Relaxed structures: P31c Si3N4(10-10) on P-4m2 AlGaAs2(112) [zincblende (110)]

1 cell of Si3N4(10-10) on 1 of AlGaAs2(112), with [0001] along [1-10]; the film is strained by +3.4% and +0.7% in the plane and −1.3% along its normal. The learned potential PET-MAD placed the film on the substrate, for up to three pairs of terminations. DFT then relaxed up to 6 Å on each side of the interface, with the rest of the substrate held and the rest of the film rigid, and the same atoms of each slab alone.

The interface (11 Al, 22 As, 11 Ga, 48 N and 36 Si atoms), relaxed in r2SCAN+rVV10:
128
Lattice="5.6511 0 0 0 8.0066 0 0 0 53.76" pbc="T T F"
As 4.044 1.961 6.569
As 4.072 5.956 6.578
Al 5.232 7.971 7.243
Ga 5.232 3.949 7.254
Ga 2.84 1.949 8.727
Al 2.84 5.964 8.702
As 1.424 3.96 8.827
As 1.417 7.957 8.813
As 4.22 1.963 10.794
Al 5.641 3.962 10.823
As 4.205 5.951 10.775
Ga 5.63 7.954 10.821
Al 2.825 1.95 12.803
As 1.413 3.95 12.801
Ga 2.825 5.953 12.803
As 1.413 7.957 12.805
As 4.238 1.955 14.803
Ga 0 3.959 14.805
As 4.238 5.963 14.807
Al 0 7.962 14.805
Ga 2.825 1.965 16.806
As 1.413 3.969 16.809
Al 2.825 5.968 16.806
As 1.413 7.968 16.804
As 4.238 1.974 18.81
Al 0 3.974 18.808
As 4.238 5.973 18.806
Ga 0 7.977 18.808
Al 2.825 1.98 20.81
As 1.413 3.979 20.808
Ga 2.825 5.983 20.81
As 1.413 7.987 20.812
As 4.223 2.009 22.791
As 4.262 5.97 22.779
Al 5.637 7.989 22.776
Ga 0.04 3.997 22.917
Ga 2.681 2.058 24.734
As 1.532 7.88 24.698
Al 2.937 5.827 24.812
As 1.311 4.054 25.131
Ga 5.213 7.826 26.032
As 4.509 2.086 26.301
As 4.013 6.023 26.999
Al 0.398 4.873 27.706
Si 3.554 1.534 28.254
N 1.888 1.085 28.737
N 0.925 6.254 28.937
N 4.765 0.629 29.126
N 3.295 3.103 29.127
Si 0.699 7.927 29.056
N 0.411 3.616 29.204
Si 1.724 2.615 29.605
Si 4.604 3.546 30.127
Si 0.6 5.843 30.582
Si 4.596 0.597 30.819
N 4.661 5.147 30.918
N 0.493 7.698 31.037
N 1.743 2.215 31.322
N 4.614 2.236 31.352
N 3.243 7.699 31.362
N 1.876 5.13 31.551
Si 1.809 0.564 31.847
Si 3.406 5.989 31.796
Si 1.769 3.575 32.401
Si 4.591 2.567 33.022
N 0.375 3.47 33.417
N 3.206 3.539 33.394
N 3.711 6.234 33.493
N 1.863 0.467 33.578
N 4.689 1.035 33.899
Si 3.416 7.847 34.135
Si 3.422 4.849 34.517
Si 0.594 0.843 34.711
Si 0.589 3.841 35.095
N 1.864 5.034 35.327
N 4.706 4.494 35.639
N 0.883 2.234 35.726
N 3.194 7.449 35.816
N 0.386 7.536 35.848
Si 1.759 6.541 36.221
Si 4.588 7.574 36.825
Si 0.556 2.004 37.414
Si 4.587 4.556 37.374
N 4.672 1.149 37.617
N 0.366 3.69 37.91
N 3.192 3.687 37.939
N 1.763 6.212 37.925
N 4.579 6.214 37.927
N 1.848 1.148 38.231
Si 3.382 2.003 38.439
Si 1.764 4.555 38.477
Si 1.763 7.575 39.024
Si 4.585 6.545 39.629
N 0.372 7.448 40.035
N 3.211 7.54 40.002
N 3.71 2.237 40.126
N 1.881 4.495 40.213
N 4.689 5.038 40.52
Si 3.416 3.844 40.757
Si 3.422 0.846 41.139
Si 0.594 4.847 41.333
Si 0.589 7.844 41.717
N 1.864 1.031 41.949
N 4.706 0.491 42.261
N 0.883 6.237 42.348
N 0.377 3.531 42.416
N 3.197 3.47 42.432
Si 1.757 2.569 42.801
Si 4.611 3.587 43.427
Si 4.632 0.584 43.974
Si 0.582 5.987 44.084
N 4.739 5.058 44.371
N 4.631 2.233 44.486
N 1.729 2.253 44.483
N 0.417 7.719 44.483
N 3.31 7.899 44.79
Si 1.793 0.606 44.937
N 1.819 5.159 44.991
Si 1.73 3.559 45.651
Si 3.526 5.308 45.68
Si 4.518 2.644 46.154
N 3.261 3.692 46.395
Si 3.552 7.815 46.586
N 1.923 0.554 46.764
N 0.484 3.048 46.759
N 3.943 6.299 46.937
N 4.611 1.108 47.063
Si 0.604 1.414 47.199

The strained slab of P31c Si3N4(10-10) alone (48 N and 36 Si atoms), relaxed in r2SCAN+rVV10:
84
Lattice="5.6511 0 0 0 8.0066 0 0 0 32" pbc="T T F"
Si 3.426 1.409 6.692
N 1.783 1.104 6.852
N 1.105 6.301 6.971
N 4.737 0.549 7.15
N 3.309 3.042 7.155
Si 0.711 7.82 7.334
N 0.437 3.688 7.521
Si 1.695 2.639 7.761
Si 0.694 5.307 8.225
Si 4.553 3.557 8.262
N 4.64 5.164 8.906
Si 4.601 0.621 8.969
N 0.475 7.914 9.128
N 1.816 2.241 9.437
N 4.557 2.265 9.444
N 3.228 7.726 9.427
N 1.916 5.064 9.526
Si 3.403 5.996 9.811
Si 1.802 0.591 9.952
Si 1.796 3.603 10.49
Si 4.594 2.589 11.118
N 0.385 3.487 11.491
N 3.211 3.542 11.505
N 3.685 6.242 11.538
N 1.874 0.49 11.672
N 4.697 1.049 11.974
Si 3.424 7.862 12.211
Si 3.43 4.863 12.593
Si 0.602 0.858 12.787
Si 0.597 3.855 13.17
N 1.872 5.048 13.403
N 4.714 4.509 13.715
N 0.891 2.248 13.801
N 3.202 7.464 13.892
N 0.394 7.55 13.923
Si 1.767 6.555 14.297
Si 4.596 7.588 14.901
Si 4.595 4.571 15.45
Si 0.564 2.018 15.49
N 4.68 1.163 15.692
N 0.374 3.705 15.985
N 3.2 3.701 16.015
N 1.771 6.226 16.001
N 4.587 6.228 16.003
N 1.856 1.162 16.307
Si 3.39 2.018 16.514
Si 1.772 4.569 16.553
Si 1.771 7.59 17.099
Si 4.593 6.56 17.704
N 0.38 7.462 18.11
N 3.219 7.554 18.078
N 3.718 2.252 18.202
N 1.889 4.51 18.289
N 4.697 5.052 18.596
Si 3.424 3.858 18.832
Si 3.43 0.86 19.215
Si 0.602 4.861 19.409
Si 0.597 7.859 19.792
N 1.872 1.045 20.025
N 4.714 0.505 20.337
N 0.891 6.252 20.423
N 0.385 3.545 20.491
N 3.205 3.484 20.507
Si 1.765 2.583 20.877
Si 4.619 3.601 21.503
Si 4.64 0.598 22.049
Si 0.59 6.001 22.159
N 4.747 5.073 22.447
N 4.639 2.247 22.562
N 1.737 2.267 22.558
N 0.425 7.733 22.558
N 3.318 7.913 22.866
Si 1.801 0.621 23.013
N 1.827 5.173 23.067
Si 1.738 3.573 23.727
Si 3.534 5.323 23.756
Si 4.526 2.658 24.229
N 3.269 3.706 24.47
Si 3.56 7.83 24.661
N 1.931 0.568 24.84
N 0.492 3.063 24.834
N 3.951 6.313 25.013
N 4.619 1.122 25.139
Si 0.612 1.428 25.274

The interface (11 Al, 22 As, 11 Ga, 48 N and 36 Si atoms), relaxed in r2SCAN+rVV10:
128
Lattice="5.6511 0 0 0 8.0066 0 0 0 56" pbc="T T F"
As 4.044 1.961 7.315
As 4.072 5.956 7.324
Ga 5.232 3.949 8.001
Al 5.232 7.971 7.989
Al 2.84 5.964 9.448
Ga 2.84 1.949 9.473
As 1.424 3.96 9.573
As 1.417 7.957 9.559
As 4.22 1.963 11.541
As 4.205 5.951 11.521
Al 5.641 3.962 11.569
Ga 5.63 7.954 11.567
Al 2.825 1.95 13.549
As 1.413 3.95 13.547
Ga 2.825 5.953 13.549
As 1.413 7.957 13.552
As 4.238 1.955 15.549
Ga 0 3.959 15.551
As 4.238 5.963 15.553
Al 0 7.962 15.551
Ga 2.825 1.965 17.553
As 1.413 3.969 17.555
Al 2.825 5.968 17.553
As 1.413 7.968 17.551
As 4.238 1.974 19.556
Al 0 3.974 19.554
As 4.238 5.973 19.552
Ga 0 7.977 19.554
Al 2.825 1.98 21.556
As 1.413 3.979 21.554
Ga 2.825 5.983 21.556
As 1.413 7.987 21.558
As 4.282 1.977 23.517
Ga 5.62 4.038 23.526
Al 5.625 7.93 23.508
As 4.158 5.987 23.674
As 1.438 7.96 25.438
Ga 2.812 1.989 25.452
As 1.423 3.985 25.477
Al 2.82 5.959 25.851
Ga 5.64 0.208 27.341
As 4.145 2.106 27.487
Al 0.213 3.887 27.552
As 4.455 5.97 27.845
N 1.493 0.666 28.597
N 1.516 5.91 28.79
N 1.365 3.302 28.888
Si 2.398 2.01 29.105
Si 1.454 7.336 29.5
Si 1.454 4.651 29.875
Si 4.223 5.606 30.345
N 3.086 1.853 30.755
N 5.648 4.728 30.838
N 2.884 4.627 30.857
N 4.335 7.157 31.243
N 1.545 7.548 31.166
Si 3.045 0.307 31.572
Si 3.012 3.239 31.882
Si 0.186 7.244 32.174
Si 0.163 4.258 32.498
N 1.46 3.09 32.738
N 4.305 3.537 33.039
N 2.845 0.734 33.232
N 0.423 5.852 33.167
N 0.005 0.564 33.291
Si 1.367 1.589 33.639
Si 4.207 0.537 34.266
Si 4.177 3.55 34.798
Si 0.146 6.102 34.838
N 4.263 6.957 35.04
N 1.353 1.894 35.349
N 5.607 4.416 35.333
N 4.169 1.892 35.351
N 2.782 4.419 35.363
N 1.438 6.958 35.655
Si 1.354 3.551 35.901
Si 2.973 6.103 35.862
Si 1.353 0.531 36.447
Si 4.175 1.561 37.053
N 2.801 0.566 37.426
N 5.613 0.658 37.458
N 3.3 5.869 37.55
N 1.472 3.611 37.637
N 4.279 3.068 37.944
Si 3.006 4.262 38.181
Si 3.012 7.261 38.563
Si 0.184 3.259 38.757
Si 0.179 0.262 39.14
N 1.454 7.075 39.373
N 4.296 7.615 39.685
N 0.473 1.869 39.771
N 5.627 4.574 39.893
N 2.784 4.66 39.862
Si 1.349 5.568 40.267
Si 4.178 4.535 40.871
Si 4.177 7.553 41.42
Si 0.146 2.099 41.46
N 4.263 2.954 41.662
N 2.782 0.416 41.984
N 5.607 0.412 41.955
N 1.353 5.897 41.971
N 4.169 5.896 41.972
N 1.438 2.955 42.276
Si 2.973 2.099 42.484
Si 1.354 7.555 42.523
Si 1.353 4.534 43.069
Si 4.178 5.568 43.661
N 2.809 4.573 44.041
N 5.627 4.684 44.082
N 3.293 1.86 44.171
N 1.458 7.604 44.267
N 4.278 7.072 44.543
Si 3.017 0.234 44.791
Si 3.062 3.276 45.173
Si 0.146 7.268 45.407
Si 0.179 4.327 45.769
N 1.476 3.128 46.003
N 4.317 3.647 46.279
N 5.534 0.682 46.425
N 0.42 5.904 46.45
N 2.725 0.626 46.45
Si 1.308 1.52 46.467
Si 4.082 0.595 47.634
Si 4.418 3.353 48.031
Si 5.24 5.936 48.002
N 4.226 7.124 48.334
N 3.901 1.939 48.569
N 5.377 4.465 48.711

The strained slab of P31c Si3N4(10-10) alone (48 N and 36 Si atoms), relaxed in r2SCAN+rVV10:
84
Lattice="5.6511 0 0 0 8.0066 0 0 0 33.6" pbc="T T F"
N 2.53 0.473 6.74
N 1.061 5.943 6.894
N 1.414 3.134 7.114
Si 1.594 7.355 7.423
Si 2.407 1.936 7.46
Si 1.259 4.6 7.832
N 3.248 1.907 9
N 5.554 4.631 9.009
N 2.723 4.691 9.018
Si 4.144 5.538 8.957
N 1.509 7.649 9.177
N 4.317 7.145 9.449
Si 3.02 0.331 9.687
Si 2.987 3.278 10.04
Si 0.248 7.278 10.281
Si 0.193 4.244 10.668
N 1.465 3.08 10.908
N 4.288 3.602 11.196
N 0.464 5.869 11.292
N 0.003 0.571 11.423
N 2.819 0.689 11.379
Si 1.371 1.573 11.789
Si 4.2 0.536 12.393
Si 4.18 3.555 12.937
Si 0.149 6.108 12.977
N 4.266 6.963 13.179
N 1.357 1.9 13.488
N 4.173 1.898 13.489
N 2.785 4.425 13.502
N 5.61 4.421 13.472
N 1.442 6.963 13.794
Si 1.357 3.557 14.04
Si 2.976 6.108 14.001
Si 1.356 0.536 14.586
Si 4.178 1.566 15.191
N 2.804 0.572 15.565
N 5.616 0.664 15.597
N 3.303 5.874 15.689
N 1.475 3.616 15.776
N 4.282 3.074 16.083
Si 3.009 4.268 16.32
Si 3.015 7.266 16.702
Si 0.187 3.265 16.895
Si 0.182 0.267 17.279
N 1.457 7.081 17.512
N 4.299 7.62 17.824
N 0.476 1.874 17.91
N 5.63 4.579 18.032
N 2.787 4.665 18.001
Si 1.353 5.574 18.406
Si 4.181 4.541 19.01
Si 0.149 2.105 19.599
Si 4.18 7.558 19.559
N 4.266 2.96 19.801
N 2.785 0.421 20.123
N 5.61 0.418 20.094
N 1.357 5.903 20.11
N 4.173 5.901 20.111
N 1.442 2.96 20.416
Si 2.976 2.105 20.623
Si 1.357 7.56 20.662
Si 1.356 4.54 21.208
Si 4.181 5.573 21.8
N 2.812 4.578 22.18
N 5.63 4.69 22.221
N 3.296 1.866 22.31
N 1.462 7.61 22.406
N 4.281 7.078 22.682
Si 3.02 0.239 22.93
Si 3.066 3.282 23.312
Si 0.149 7.274 23.546
Si 0.182 4.332 23.908
N 1.479 3.133 24.141
N 4.32 3.652 24.418
N 2.728 0.631 24.589
N 5.537 0.687 24.564
Si 1.311 1.526 24.606
N 0.423 5.909 24.589
Si 4.085 0.6 25.773
Si 5.243 5.941 26.141
Si 4.421 3.359 26.17
N 4.229 7.13 26.473
N 3.904 1.945 26.708
N 5.38 4.471 26.85
